Relaxed structures from a DFT study of these cases:
- a top Zr atom (originally bonded to 6 O) carrying 1 acac (the surface has 1 H on its O atoms) on bare monoclinic ZrO2(-111)
- a top Zr atom (originally bonded to 6 O) carrying 2 acac (the surface has 2 H on its O atoms) on bare monoclinic ZrO2(-111)
- the reaction Zr(acac)* + Hacac(g) → Zr(acac)2* + H* (on O) at a top Zr atom (originally bonded to 6 O) on bare monoclinic ZrO2(-111)

They can include metastable forms and reference structures, such as a clean host or a free molecule. Learned potentials proposed many of the starting structures, and made any amorphous part.

A slab (C10H16O76Zr36), relaxed in r2SCAN+rVV10 with the first 36 atoms held:
138
Lattice="11.9703 0 0 -4.9808 11.1149 0 0 0 27.5" pbc="T T F"
O 8.003 3.232 6
O 2.352 6.937 6
O -3.298 10.642 6
O 10.682 0.442 6.446
O 5.031 4.147 6.446
O -0.619 7.852 6.446
O 4.436 0.532 6.537
O -1.214 4.237 6.537
O 5.106 7.942 6.537
O 8.232 0.659 6.926
Zr 9.528 2.347 6.899
O 2.582 4.364 6.926
Zr 3.877 6.052 6.899
O -3.069 8.069 6.926
Zr -1.773 9.757 6.899
O 1.8 2.027 7.142
O 8.12 5.732 7.142
O 2.47 9.437 7.142
Zr 3.832 2.599 7.155
Zr -1.819 6.304 7.155
Zr 4.501 10.009 7.155
Zr 6.307 0.128 7.431
Zr 0.589 0.353 7.428
Zr 0.657 3.833 7.431
Zr 6.909 4.058 7.428
Zr 6.976 7.538 7.431
Zr 1.258 7.763 7.428
O 5.876 2.143 7.948
O 0.226 5.848 7.948
O 6.546 9.553 7.948
O -0.562 2.257 8.149
O 5.758 5.962 8.149
O 0.108 9.667 8.149
O 8.593 3.098 8.498
O 2.943 6.803 8.498
O -2.708 10.508 8.498
O 3.785 2.989 9.126
O -1.889 6.657 9.118
O 4.435 10.357 9.15
O 6.714 0.193 9.516
O 1.04 3.921 9.509
O 7.344 7.616 9.507
O 0.251 0.322 9.741
O 6.566 4.008 9.74
O 0.92 7.724 9.727
Zr 5.577 2.057 10.044
Zr 6.193 9.493 10.039
Zr -0.109 5.766 10.051
O 4.265 0.471 10.15
O -1.4 4.174 10.236
Zr -0.272 2.312 10.331
Zr 6.045 5.99 10.287
O 4.921 7.876 10.261
Zr 0.401 9.698 10.282
Zr 8.614 3.552 10.533
Zr 2.953 7.287 10.531
Zr -2.67 11.049 10.484
O 9.745 1.709 10.593
O 4.117 5.426 10.624
O -1.561 9.157 10.592
Zr 2.791 3.858 10.748
Zr -2.855 7.571 10.705
Zr 8.438 0.15 10.803
O 1.818 1.923 11.061
O 8.105 5.568 11.093
O 2.466 9.27 11.13
O 7.309 1.978 11.312
O 1.648 5.7 11.273
O -4.005 9.412 11.261
O 4.515 2.868 11.611
O -1.132 6.715 11.58
O 5.256 10.352 11.686
O -0.224 2.755 12.338
O 6.112 6.531 12.347
O 0.439 10.26 12.291
O -2.366 11.054 12.608
O 8.956 3.651 12.715
O 3.286 7.235 12.745
O -3.226 7.476 12.806
O 8.139 0.078 12.894
O 2.56 3.848 12.9
Zr 1.458 1.841 13.324
Zr 7.862 5.435 13.263
Zr -3.598 9.496 13.321
O 6.486 3.923 13.426
Zr 2.088 9.28 13.385
Zr 4.576 3.198 13.549
O -0.019 5.235 13.503
Zr 1.898 5.776 13.507
Zr -1.183 7.058 13.549
O 0.839 7.616 13.49
Zr 7.765 2.068 13.638
O 0.282 0.143 13.679
Zr 5.216 10.756 13.65
O 5.764 1.522 13.82
Zr 5.123 7.378 13.811
Zr -0.543 10.964 13.873
O 6.48 8.911 13.981
O 9.86 1.61 14.121
Zr -1.145 3.572 14.064
O 3.338 1.709 14.345
O -2.371 5.611 14.336
O -1.783 9.093 14.25
O 3.996 9.148 14.338
O 4.123 5.348 14.45
O 0.512 2.692 14.787
O 0.924 9.999 14.809
O 6.663 6.356 14.962
O 8.155 3.459 15.33
H 4.107 5.288 15.412
H 7.239 6.958 15.444
O 7.775 0.811 15.462
O 1.708 5.924 15.605
O -0.831 4.394 16.14
C 7.99 3.422 16.602
C 7.662 0.991 16.7
H 8.977 5.275 16.899
C 1.72 5.802 16.881
H 7.235 5.315 17.146
C -0.141 4.123 17.152
H 1.641 10.338 17.19
H -0.11 2.055 17.317
C 7.693 2.261 17.309
C 8.137 4.725 17.324
H 3.74 6.439 17.269
H 2.534 7.715 17.291
H 3.38 10.203 17.31
C 2.538 10.865 17.529
C 0.941 4.922 17.614
C 2.72 6.679 17.588
C -0.491 2.886 17.922
H 10.398 2.765 17.991
H 7.579 2.326 18.382
H 8.268 4.586 18.397
H 2.492 11.068 18.598
H 1.224 4.791 18.651
H 2.666 6.595 18.671
H -0.032 2.846 18.908

A slab (C10H16O76Zr36), relaxed in r2SCAN+rVV10 with the first 36 atoms held:
138
Lattice="11.9703 0 0 -4.9808 11.1149 0 0 0 27.5" pbc="T T F"
O 8.003 3.232 6
O 2.352 6.937 6
O -3.298 10.642 6
O 10.682 0.442 6.446
O 5.031 4.147 6.446
O -0.619 7.852 6.446
O 4.436 0.532 6.537
O -1.214 4.237 6.537
O 5.106 7.942 6.537
O 8.232 0.659 6.926
Zr 9.528 2.347 6.899
O 2.582 4.364 6.926
Zr 3.877 6.052 6.899
O -3.069 8.069 6.926
Zr -1.773 9.757 6.899
O 1.8 2.027 7.142
O 8.12 5.732 7.142
O 2.47 9.437 7.142
Zr 3.832 2.599 7.155
Zr -1.819 6.304 7.155
Zr 4.501 10.009 7.155
Zr 6.307 0.128 7.431
Zr 0.589 0.353 7.428
Zr 0.657 3.833 7.431
Zr 6.909 4.058 7.428
Zr 6.976 7.538 7.431
Zr 1.258 7.763 7.428
O 5.876 2.143 7.948
O 0.226 5.848 7.948
O 6.546 9.553 7.948
O -0.562 2.257 8.149
O 5.758 5.962 8.149
O 0.108 9.667 8.149
O 8.593 3.098 8.498
O 2.943 6.803 8.498
O -2.708 10.508 8.498
O 3.785 2.989 9.126
O -1.889 6.656 9.118
O 4.435 10.357 9.15
O 6.714 0.192 9.516
O 1.04 3.921 9.509
O 7.344 7.615 9.507
O 0.251 0.322 9.741
O 6.566 4.008 9.74
O 0.92 7.724 9.727
Zr 5.578 2.057 10.043
Zr 6.192 9.493 10.039
Zr -0.109 5.765 10.052
O 4.266 0.471 10.153
O -1.4 4.173 10.237
Zr -0.271 2.312 10.33
Zr 6.046 5.989 10.287
O 4.921 7.876 10.262
Zr 0.401 9.698 10.283
Zr 8.614 3.551 10.534
Zr 2.952 7.287 10.532
Zr -2.67 11.048 10.483
O 9.744 1.708 10.591
O 4.116 5.426 10.623
O -1.562 9.156 10.59
Zr 2.791 3.859 10.748
Zr -2.855 7.571 10.704
Zr 8.437 0.151 10.805
O 1.819 1.923 11.061
O 8.105 5.567 11.094
O 2.466 9.27 11.132
O 7.309 1.978 11.312
O 1.648 5.7 11.274
O -4.005 9.412 11.261
O 4.516 2.872 11.61
O -1.131 6.716 11.579
O 5.256 10.353 11.685
O -0.226 2.75 12.339
O 6.109 6.525 12.349
O 0.437 10.254 12.292
O -2.367 11.054 12.609
O 8.955 3.649 12.716
O 3.285 7.234 12.746
O -3.226 7.475 12.805
O 8.138 0.079 12.898
O 2.559 3.846 12.9
Zr 1.459 1.839 13.323
Zr 7.862 5.434 13.265
Zr -3.599 9.494 13.321
O 6.485 3.921 13.433
Zr 2.088 9.278 13.386
Zr 4.575 3.197 13.548
O -0.02 5.233 13.502
Zr 1.896 5.773 13.509
Zr -1.183 7.058 13.549
O 0.841 7.614 13.498
Zr 7.764 2.068 13.642
Zr 5.217 10.754 13.65
O 0.283 0.141 13.683
O 5.762 1.519 13.81
Zr 5.122 7.376 13.811
Zr -0.543 10.963 13.874
O 6.479 8.909 13.977
O 9.859 1.607 14.128
Zr -1.144 3.568 14.066
O -1.783 9.091 14.25
O 3.339 1.708 14.346
O -2.372 5.614 14.336
O 3.996 9.149 14.337
O 4.121 5.349 14.449
O 0.513 2.69 14.786
O 0.926 10.001 14.81
O 6.661 6.354 14.963
O 8.171 3.469 15.327
H 4.109 5.287 15.411
O 7.759 0.829 15.474
H 7.234 6.952 15.453
O 1.704 5.911 15.61
O -0.836 4.386 16.141
C 8 3.444 16.599
C 7.64 1.019 16.711
H 8.969 5.314 16.856
C 1.713 5.792 16.885
H 1.715 10.291 17.111
C -0.149 4.114 17.154
H 7.236 5.324 17.184
H -0.122 2.046 17.311
C 7.682 2.292 17.311
C 8.158 4.75 17.315
H 3.733 6.424 17.286
H 2.532 7.706 17.286
H 3.43 10.316 17.478
C 0.932 4.913 17.618
C 2.71 6.672 17.593
C 2.508 10.9 17.551
C -0.499 2.875 17.921
H 10.389 2.757 17.992
H 7.565 2.366 18.383
H 8.337 4.61 18.38
H 7.284 0.007 18.596
H 1.213 4.783 18.656
H 2.647 6.596 18.676
H -0.037 2.83 18.905

A slab (C10H16O76Zr36), relaxed in r2SCAN+rVV10 with the first 36 atoms held:
138
Lattice="11.9703 0 0 -4.9808 11.1149 0 0 0 27.5" pbc="T T F"
O 8.003 3.232 6
O 2.352 6.937 6
O -3.298 10.642 6
O 10.682 0.442 6.446
O 5.031 4.147 6.446
O -0.619 7.852 6.446
O 4.436 0.532 6.537
O -1.214 4.237 6.537
O 5.106 7.942 6.537
O 8.232 0.659 6.926
Zr 9.528 2.347 6.899
O 2.582 4.364 6.926
Zr 3.877 6.052 6.899
O -3.069 8.069 6.926
Zr -1.773 9.757 6.899
O 1.8 2.027 7.142
O 8.12 5.732 7.142
O 2.47 9.437 7.142
Zr 3.832 2.599 7.155
Zr -1.819 6.304 7.155
Zr 4.501 10.009 7.155
Zr 6.307 0.128 7.431
Zr 0.589 0.353 7.428
Zr 0.657 3.833 7.431
Zr 6.909 4.058 7.428
Zr 6.976 7.538 7.431
Zr 1.258 7.763 7.428
O 5.876 2.143 7.948
O 0.226 5.848 7.948
O 6.546 9.553 7.948
O -0.562 2.257 8.149
O 5.758 5.962 8.149
O 0.108 9.667 8.149
O 8.593 3.098 8.498
O 2.943 6.803 8.498
O -2.708 10.508 8.498
O 3.783 2.982 9.127
O -1.889 6.653 9.119
O 4.433 10.356 9.15
O 6.712 0.191 9.517
O 1.04 3.919 9.511
O 7.344 7.615 9.507
O 0.25 0.32 9.741
O 6.567 4.008 9.74
O 0.922 7.723 9.727
Zr 5.577 2.055 10.045
Zr 6.191 9.494 10.04
Zr -0.11 5.764 10.051
O 4.265 0.471 10.164
O -1.398 4.172 10.245
Zr -0.273 2.31 10.331
Zr 6.045 5.989 10.287
O 4.923 7.877 10.263
Zr 0.402 9.696 10.283
Zr 8.612 3.546 10.532
Zr 2.955 7.287 10.529
Zr -2.672 11.044 10.486
O 9.741 1.708 10.584
O 4.113 5.426 10.614
O -1.563 9.155 10.584
Zr 2.794 3.854 10.749
Zr -2.854 7.571 10.703
Zr 8.435 0.152 10.809
O 1.815 1.919 11.065
O 8.109 5.565 11.092
O 2.468 9.268 11.134
O 7.305 1.978 11.315
O 1.651 5.698 11.273
O -4.006 9.409 11.265
O 4.531 2.889 11.612
O -1.125 6.72 11.578
O 5.253 10.365 11.681
O -0.238 2.732 12.344
O 6.105 6.503 12.344
O 0.432 10.236 12.294
O -2.377 11.046 12.613
O 8.933 3.642 12.717
O 3.292 7.228 12.749
O -3.225 7.466 12.804
O 8.132 0.076 12.905
O 2.552 3.828 12.897
Zr 1.447 1.827 13.329
Zr 7.876 5.445 13.258
Zr -3.601 9.482 13.331
Zr 2.091 9.273 13.39
O 6.485 3.919 13.526
O -0.011 5.22 13.493
Zr 1.895 5.764 13.489
Zr -1.176 7.054 13.549
O 0.845 7.606 13.499
Zr 4.567 3.178 13.559
Zr 5.211 10.743 13.649
O 0.281 0.125 13.714
Zr 7.761 2.069 13.663
O 5.757 1.503 13.794
Zr 5.122 7.366 13.814
O 6.463 8.884 13.909
Zr -0.547 10.947 13.874
O 9.85 1.599 14.13
Zr -1.155 3.564 14.067
O -1.773 9.082 14.242
O -2.349 5.591 14.309
O 3.333 1.696 14.352
O 3.991 9.149 14.35
O 4.107 5.302 14.49
O 0.502 2.682 14.79
O 0.927 9.996 14.813
O 6.631 6.326 14.956
H 6.272 5.497 15.294
O 8.24 3.478 15.357
H 3.788 5.276 15.4
O 7.727 0.861 15.505
O 1.75 5.915 15.605
O -0.781 4.429 16.127
C 8.023 3.474 16.624
C 7.565 1.064 16.735
C 1.722 5.858 16.888
H 7.567 5.53 16.998
H 9.256 5.128 17.086
H 1.594 10.356 17.118
C -0.113 4.164 17.153
H -0.084 2.095 17.304
C 7.614 2.343 17.326
C 8.262 4.763 17.347
H 3.71 6.59 17.276
H 2.45 7.811 17.254
H 3.293 10.359 17.549
C 0.942 4.989 17.632
C 2.677 6.792 17.58
C 2.379 10.958 17.581
C -0.461 2.923 17.916
H 10.427 2.803 17.989
H 7.456 2.428 18.392
H 8.166 4.646 18.425
H 7.121 0.081 18.615
H 1.195 4.895 18.68
H 2.614 6.735 18.665
H 0 2.877 18.901

A slab (C10H16O76Zr36), relaxed in r2SCAN+rVV10 with the first 36 atoms held:
138
Lattice="11.9703 0 0 -4.9808 11.1149 0 0 0 27.5" pbc="T T F"
O 8.003 3.232 6
O 2.352 6.937 6
O -3.298 10.642 6
O 10.682 0.442 6.446
O 5.031 4.147 6.446
O -0.619 7.852 6.446
O 4.436 0.532 6.537
O -1.214 4.237 6.537
O 5.106 7.942 6.537
O 8.232 0.659 6.926
Zr 9.528 2.347 6.899
O 2.582 4.364 6.926
Zr 3.877 6.052 6.899
O -3.069 8.069 6.926
Zr -1.773 9.757 6.899
O 1.8 2.027 7.142
O 8.12 5.732 7.142
O 2.47 9.437 7.142
Zr 3.832 2.599 7.155
Zr -1.819 6.304 7.155
Zr 4.501 10.009 7.155
Zr 6.307 0.128 7.431
Zr 0.589 0.353 7.428
Zr 0.657 3.833 7.431
Zr 6.909 4.058 7.428
Zr 6.976 7.538 7.431
Zr 1.258 7.763 7.428
O 5.876 2.143 7.948
O 0.226 5.848 7.948
O 6.546 9.553 7.948
O -0.562 2.257 8.149
O 5.758 5.962 8.149
O 0.108 9.667 8.149
O 8.593 3.098 8.498
O 2.943 6.803 8.498
O -2.708 10.508 8.498
O 3.781 3.003 9.123
O -1.875 6.664 9.134
O 4.446 10.389 9.139
O 6.696 0.201 9.512
O 1.054 3.937 9.513
O 7.366 7.611 9.508
O 6.576 4.023 9.745
O 0.918 7.718 9.72
O 0.244 0.321 9.751
Zr 6.201 9.489 10.035
Zr 5.544 2.086 10.088
Zr -0.097 5.771 10.054
O 4.25 0.468 10.169
O -1.401 4.183 10.192
O 4.917 7.884 10.166
Zr -0.265 2.34 10.334
Zr 6.049 5.991 10.297
Zr 0.392 9.708 10.265
Zr 8.622 3.558 10.528
Zr 2.961 7.331 10.486
Zr -2.682 11.035 10.492
O 9.779 1.712 10.647
O -1.578 9.142 10.592
O 4.11 5.467 10.669
Zr -2.849 7.547 10.726
Zr 8.43 0.148 10.777
Zr 2.843 3.832 10.769
O 1.782 1.92 11.068
O 8.157 5.568 11.1
O 2.438 9.313 11.072
O 7.325 1.966 11.286
O 1.654 5.701 11.326
O -4.014 9.391 11.277
O 4.491 2.888 11.624
O -1.058 6.721 11.637
O 5.203 10.283 11.678
O 6.204 6.651 12.285
O 0.388 10.16 12.296
O -0.17 2.996 12.357
O 3.291 7.425 12.633
O -2.37 11.055 12.611
O 8.977 3.625 12.688
O 8.102 0.065 12.888
O 2.538 3.814 12.942
O -3.212 7.473 12.862
O 6.507 3.959 13.182
Zr 1.508 1.855 13.309
Zr 7.925 5.411 13.264
Zr -3.658 9.513 13.334
Zr 2.209 5.814 13.398
Zr 2.083 9.292 13.364
O 0.221 0.174 13.506
Zr 7.685 2.102 13.552
Zr -1.168 7.276 13.573
O 0.874 7.459 13.6
Zr 5.188 10.707 13.63
O 5.73 1.549 13.718
Zr 4.563 3.336 13.779
Zr 5.132 7.343 13.779
Zr -0.544 11.033 13.853
O 6.48 8.942 14.045
O 9.799 1.577 14.129
Zr -1.208 3.367 14.113
O -1.9 5.531 14.131
O 4.051 5.56 14.162
O 3.315 1.693 14.348
O -1.82 9.145 14.29
O 3.974 9.146 14.351
O 0.48 2.574 14.788
O 0.917 10.007 14.781
O 6.635 6.204 14.864
O 8.169 3.693 15.149
O 1.163 5.31 15.197
H 6.205 5.42 15.27
O 7.639 1.034 15.462
O 5.134 3.741 15.705
O -1.204 3.822 16.25
H 5.535 3.092 16.291
C 8.052 3.719 16.437
C 1.463 5.241 16.448
H 2.731 6.959 16.449
H 8.891 5.677 16.524
H 3.58 5.405 16.55
C 7.629 1.296 16.691
C 2.7 5.96 16.896
C 8.251 5.034 17.124
C 7.748 2.601 17.207
C -0.43 3.774 17.244
H 7.286 5.531 17.248
H 1.731 10.584 17.251
C 0.75 4.519 17.399
H 3.455 10.648 17.536
C 7.513 0.117 17.61
H -0.594 1.819 17.986
H 2.738 6.054 17.98
H 8.688 4.889 18.111
H 7.691 2.735 18.278
C -0.815 2.829 18.347
H 1.199 4.487 18.382
H 10.082 2.871 18.528
H 7.354 0.404 18.648
H -0.26 2.999 19.267

A slab (C10H16O76Zr36), relaxed in r2SCAN+rVV10 with the first 36 atoms held:
138
Lattice="11.9703 0 0 -4.9808 11.1149 0 0 0 27.5" pbc="T T F"
O 8.003 3.232 6
O 2.352 6.937 6
O -3.298 10.642 6
O 10.682 0.442 6.446
O 5.031 4.147 6.446
O -0.619 7.852 6.446
O 4.436 0.532 6.537
O -1.214 4.237 6.537
O 5.106 7.942 6.537
O 8.232 0.659 6.926
Zr 9.528 2.347 6.899
O 2.582 4.364 6.926
Zr 3.877 6.052 6.899
O -3.069 8.069 6.926
Zr -1.773 9.757 6.899
O 1.8 2.027 7.142
O 8.12 5.732 7.142
O 2.47 9.437 7.142
Zr 3.832 2.599 7.155
Zr -1.819 6.304 7.155
Zr 4.501 10.009 7.155
Zr 6.307 0.128 7.431
Zr 0.589 0.353 7.428
Zr 0.657 3.833 7.431
Zr 6.909 4.058 7.428
Zr 6.976 7.538 7.431
Zr 1.258 7.763 7.428
O 5.876 2.143 7.948
O 0.226 5.848 7.948
O 6.546 9.553 7.948
O -0.562 2.257 8.149
O 5.758 5.962 8.149
O 0.108 9.667 8.149
O 8.593 3.098 8.498
O 2.943 6.803 8.498
O -2.708 10.508 8.498
O 3.77 2.952 9.136
O -1.891 6.631 9.132
O 4.43 10.365 9.134
O 6.697 0.209 9.512
O 1.037 3.9 9.523
O 7.352 7.599 9.503
O 0.249 0.324 9.735
O 6.569 4.009 9.731
O 0.921 7.714 9.728
Zr 5.546 2.06 10.056
Zr -0.104 5.77 10.055
Zr 6.215 9.482 10.053
O 4.264 0.465 10.234
Zr -0.279 2.296 10.348
O -1.38 4.166 10.306
Zr 6.044 5.991 10.278
O 4.924 7.882 10.26
Zr 0.411 9.7 10.281
Zr 8.611 3.562 10.501
Zr 2.952 7.294 10.518
O -1.55 9.138 10.55
Zr -2.69 10.969 10.498
O 9.733 1.735 10.577
O 4.09 5.428 10.575
Zr -2.858 7.585 10.74
Zr 8.437 0.142 10.776
Zr 2.801 3.859 10.753
O 1.814 1.864 11.09
O 8.124 5.568 11.087
O 2.471 9.286 11.087
O -3.997 9.397 11.246
O 7.308 1.994 11.314
O 1.649 5.68 11.3
O 4.55 2.953 11.636
O -1.075 6.735 11.604
O 5.24 10.437 11.618
O 6.075 6.433 12.307
O 0.437 10.159 12.307
O -0.219 2.634 12.44
O 8.946 3.642 12.721
O 3.231 7.298 12.683
O -2.4 11.011 12.667
O -3.193 7.469 12.825
O 8.101 0.044 12.888
O 2.472 3.725 12.869
Zr 1.548 1.7 13.223
Zr 7.81 5.502 13.237
Zr 2.103 9.225 13.386
Zr 7.713 2.049 13.526
O 6.534 3.93 13.523
Zr 2.01 5.702 13.502
Zr 4.538 3.296 13.604
O -0.002 5.143 13.614
Zr -1.12 7.015 13.574
O 6.343 8.867 13.561
Zr -3.621 9.416 13.569
Zr 5.207 10.689 13.597
O 0.91 7.52 13.718
O 0.276 0.145 13.788
O 5.75 1.533 13.799
Zr 5.046 7.283 13.791
Zr -0.491 10.934 13.889
Zr -1.308 3.591 13.969
O 9.76 1.561 14.118
O 4.073 5.331 14.185
O -1.559 9.031 14.182
O -2.385 5.531 14.316
O 3.313 1.706 14.36
O 3.983 9.128 14.36
O 1.051 10.095 14.816
O 6.722 6.47 14.893
O 0.652 2.753 14.979
H 7.246 7.214 15.282
O -3.891 8.827 15.539
O 7.842 2.685 15.562
O 1.799 5.321 15.615
H -3.049 8.736 15.995
O -1.627 3.682 16.093
H 5.585 4.386 16.1
C 0.914 2.539 16.235
H 0.84 0.402 16.266
H 5.483 2.632 16.471
C 7.447 3.48 16.468
H 11.309 1.214 16.649
C 5.973 3.573 16.731
C 1.988 4.759 16.722
C 0.421 1.254 16.808
C 9.704 4.397 16.93
C 1.594 3.44 17.041
H -0.938 6.048 16.97
C 8.332 4.3 17.179
H 3.65 5.867 17.411
C -1.452 5.404 17.689
H 5.749 3.834 17.765
C 2.656 5.594 17.777
H 0.642 1.161 17.869
H 7.909 4.962 17.922
H 2.1 6.526 17.9
H 1.783 3.12 18.057
H -0.673 4.883 18.251
H -2.051 6.011 18.365
H 2.746 5.087 18.735

A slab (C10H16O76Zr36), relaxed in r2SCAN+rVV10 with the first 36 atoms held:
138
Lattice="11.9703 0 0 -4.9808 11.1149 0 0 0 27.5" pbc="T T F"
O 8.003 3.232 6
O 2.352 6.937 6
O -3.298 10.642 6
O 10.682 0.442 6.446
O 5.031 4.147 6.446
O -0.619 7.852 6.446
O 4.436 0.532 6.537
O -1.214 4.237 6.537
O 5.106 7.942 6.537
O 8.232 0.659 6.926
Zr 9.528 2.347 6.899
O 2.582 4.364 6.926
Zr 3.877 6.052 6.899
O -3.069 8.069 6.926
Zr -1.773 9.757 6.899
O 1.8 2.027 7.142
O 8.12 5.732 7.142
O 2.47 9.437 7.142
Zr 3.832 2.599 7.155
Zr -1.819 6.304 7.155
Zr 4.501 10.009 7.155
Zr 6.307 0.128 7.431
Zr 0.589 0.353 7.428
Zr 0.657 3.833 7.431
Zr 6.909 4.058 7.428
Zr 6.976 7.538 7.431
Zr 1.258 7.763 7.428
O 5.876 2.143 7.948
O 0.226 5.848 7.948
O 6.546 9.553 7.948
O -0.562 2.257 8.149
O 5.758 5.962 8.149
O 0.108 9.667 8.149
O 8.593 3.098 8.498
O 2.943 6.803 8.498
O -2.708 10.508 8.498
O 3.778 2.973 9.126
O -1.896 6.637 9.129
O 4.444 10.37 9.146
O 6.706 0.208 9.519
O 1.034 3.915 9.514
O 7.362 7.623 9.514
O 0.243 0.317 9.746
O 6.566 4.009 9.731
O 0.916 7.723 9.736
Zr -0.1 5.774 10.038
Zr 5.551 2.061 10.05
Zr 6.219 9.483 10.055
O 4.262 0.468 10.188
O 4.919 7.882 10.208
Zr -0.284 2.304 10.346
O -1.388 4.159 10.279
Zr 6.04 6.002 10.274
Zr 0.397 9.717 10.323
Zr 8.612 3.552 10.5
Zr 2.949 7.312 10.524
O -1.567 9.14 10.548
Zr -2.684 10.995 10.48
O 9.74 1.709 10.603
O 4.11 5.439 10.609
Zr 2.803 3.876 10.73
Zr 8.434 0.12 10.79
Zr -2.86 7.587 10.757
O 1.805 1.899 11.052
O 8.113 5.562 11.072
O 2.455 9.295 11.1
O 7.306 1.983 11.313
O 1.652 5.697 11.29
O -3.994 9.417 11.315
O 4.53 2.924 11.617
O -1.098 6.697 11.583
O 5.231 10.327 11.671
O 6.118 6.58 12.303
O 0.411 10.186 12.349
O -0.215 2.672 12.428
O -2.339 11.09 12.588
O 8.959 3.63 12.7
O 3.258 7.311 12.673
O 2.487 3.763 12.84
O -3.235 7.452 12.845
O 8.103 0.054 12.9
Zr 1.57 1.751 13.184
Zr 7.833 5.491 13.203
O 6.523 3.937 13.394
Zr 2.053 9.258 13.404
Zr 7.681 2.041 13.504
Zr 2.034 5.719 13.493
Zr -1.101 6.947 13.543
Zr -3.506 9.513 13.509
O 0.279 0.188 13.617
Zr 4.547 3.319 13.575
O 0.024 5.106 13.626
Zr 5.242 10.702 13.63
O 0.934 7.499 13.729
Zr 5.065 7.3 13.809
O 5.744 1.548 13.876
O -1.493 8.903 13.915
Zr -1.318 3.575 13.977
O 6.52 8.91 14.025
Zr -0.602 10.928 14.026
O 9.767 1.546 14.148
O 4.107 5.38 14.175
O 3.311 1.811 14.338
O -2.396 5.496 14.317
O 4.006 9.124 14.32
O 6.686 6.304 14.917
O 1.013 10.087 14.858
O 0.611 2.694 14.985
O -2.522 10.526 15.246
H 7.225 6.918 15.427
O 7.913 2.848 15.482
H 2.099 0.209 15.643
O 1.849 5.208 15.593
O -1.561 3.756 16.129
H 5.6 4.345 16.093
H 0.234 0.443 16.199
C 0.835 2.5 16.248
H 5.593 2.601 16.498
C 7.508 3.547 16.458
C 6.036 3.569 16.74
C 2.034 4.653 16.701
C 0.174 1.306 16.864
H 11.081 1.548 16.959
C 1.59 3.352 17.039
C 9.762 4.427 16.992
H -0.992 6.156 17.129
C 8.387 4.321 17.227
H 3.735 5.715 17.363
C 2.737 5.477 17.743
H 0.579 1.061 17.844
H 5.81 3.838 17.771
C -1.397 5.396 17.804
H 2.211 6.426 17.86
H 7.965 4.914 18.027
H 1.758 3.038 18.06
H -0.541 4.874 18.237
H -1.973 5.884 18.588
H 2.822 4.976 18.705

A slab (C10H16O76Zr36), relaxed in r2SCAN+rVV10 with the first 36 atoms held:
138
Lattice="11.9703 0 0 -4.9808 11.1149 0 0 0 27.5" pbc="T T F"
O 8.003 3.232 6
O 2.352 6.937 6
O -3.298 10.642 6
O 10.682 0.442 6.446
O 5.031 4.147 6.446
O -0.619 7.852 6.446
O 4.436 0.532 6.537
O -1.214 4.237 6.537
O 5.106 7.942 6.537
O 8.232 0.659 6.926
Zr 9.528 2.347 6.899
O 2.582 4.364 6.926
Zr 3.877 6.052 6.899
O -3.069 8.069 6.926
Zr -1.773 9.757 6.899
O 1.8 2.027 7.142
O 8.12 5.732 7.142
O 2.47 9.437 7.142
Zr 3.832 2.599 7.155
Zr -1.819 6.304 7.155
Zr 4.501 10.009 7.155
Zr 6.307 0.128 7.431
Zr 0.589 0.353 7.428
Zr 0.657 3.833 7.431
Zr 6.909 4.058 7.428
Zr 6.976 7.538 7.431
Zr 1.258 7.763 7.428
O 5.876 2.143 7.948
O 0.226 5.848 7.948
O 6.546 9.553 7.948
O -0.562 2.257 8.149
O 5.758 5.962 8.149
O 0.108 9.667 8.149
O 8.593 3.098 8.498
O 2.943 6.803 8.498
O -2.708 10.508 8.498
O 3.774 2.971 9.123
O -1.884 6.633 9.13
O 4.436 10.37 9.144
O 6.702 0.198 9.518
O 1.032 3.913 9.517
O 7.358 7.623 9.503
O 0.246 0.321 9.74
O 6.56 4.005 9.74
O 0.926 7.725 9.729
Zr 6.196 9.487 10.039
Zr 5.561 2.067 10.055
Zr -0.097 5.768 10.053
O 4.264 0.465 10.195
O 4.915 7.886 10.207
O -1.385 4.169 10.296
Zr 6.057 5.997 10.283
Zr 0.396 9.698 10.282
Zr -0.292 2.313 10.361
Zr 8.599 3.573 10.54
Zr 2.964 7.299 10.527
Zr -2.678 11.006 10.463
O 9.739 1.721 10.591
O 4.112 5.438 10.621
O -1.572 9.144 10.555
Zr 2.801 3.872 10.732
Zr -2.856 7.546 10.729
Zr 8.44 0.153 10.793
O 1.793 1.895 11.06
O 8.113 5.577 11.074
O 2.464 9.292 11.117
O 7.306 1.976 11.314
O 1.654 5.696 11.287
O -4.003 9.406 11.279
O 4.496 2.902 11.607
O -1.069 6.737 11.601
O 5.26 10.379 11.664
O 6.125 6.603 12.279
O 0.403 10.133 12.324
O -0.24 2.654 12.461
O -2.373 11.062 12.594
O 8.972 3.614 12.71
O 3.225 7.323 12.704
O 2.463 3.75 12.845
O -3.174 7.481 12.819
O 8.126 0.065 12.893
Zr 1.538 1.755 13.194
O 6.482 3.888 13.324
Zr 7.748 5.528 13.342
Zr 2.144 9.204 13.344
Zr -3.6 9.468 13.359
Zr 2.005 5.729 13.495
Zr 7.692 2.053 13.583
Zr 4.519 3.309 13.566
O -0.013 5.166 13.6
Zr -1.126 7.012 13.573
Zr 5.241 10.714 13.636
O 0.89 7.565 13.732
O 0.331 0.173 13.774
O 5.718 1.537 13.793
Zr 5.145 7.247 13.871
O 6.474 8.942 13.918
Zr -0.527 10.958 13.88
Zr -1.366 3.627 14.04
O 9.818 1.548 14.235
O 4.055 5.321 14.159
O 3.302 1.699 14.339
O -2.357 5.575 14.314
O -1.747 9.125 14.274
O 3.995 9.162 14.363
O 6.646 6.315 14.797
O 1.056 10.126 14.832
O 0.747 2.8 14.974
O 8.294 3.445 15.23
H 6.914 0.075 15.393
O 7.479 0.921 15.586
O 1.807 5.43 15.617
H 8.341 0.665 15.929
H 5.9 4.506 15.997
C 1.115 2.593 16.196
O -1.21 3.95 16.202
H 1.134 0.467 16.259
H 6.042 2.752 16.362
C 7.859 3.859 16.36
C 6.391 3.752 16.628
C 2.194 4.817 16.646
H -0.398 1.209 16.676
C 0.684 1.299 16.807
C 1.87 3.48 16.953
C -1.867 4.482 17.15
H 3.989 5.802 17.126
C 8.714 4.435 17.296
C 3.027 5.607 17.612
H 6.152 3.958 17.67
H -0.496 5.997 17.703
H 2.558 6.577 17.789
H 0.942 1.225 17.861
H 2.181 3.127 17.928
H 8.278 4.859 18.19
C -1.043 5.185 18.191
H -0.292 4.498 18.587
H 3.202 5.093 18.555
H -1.644 5.588 19.002
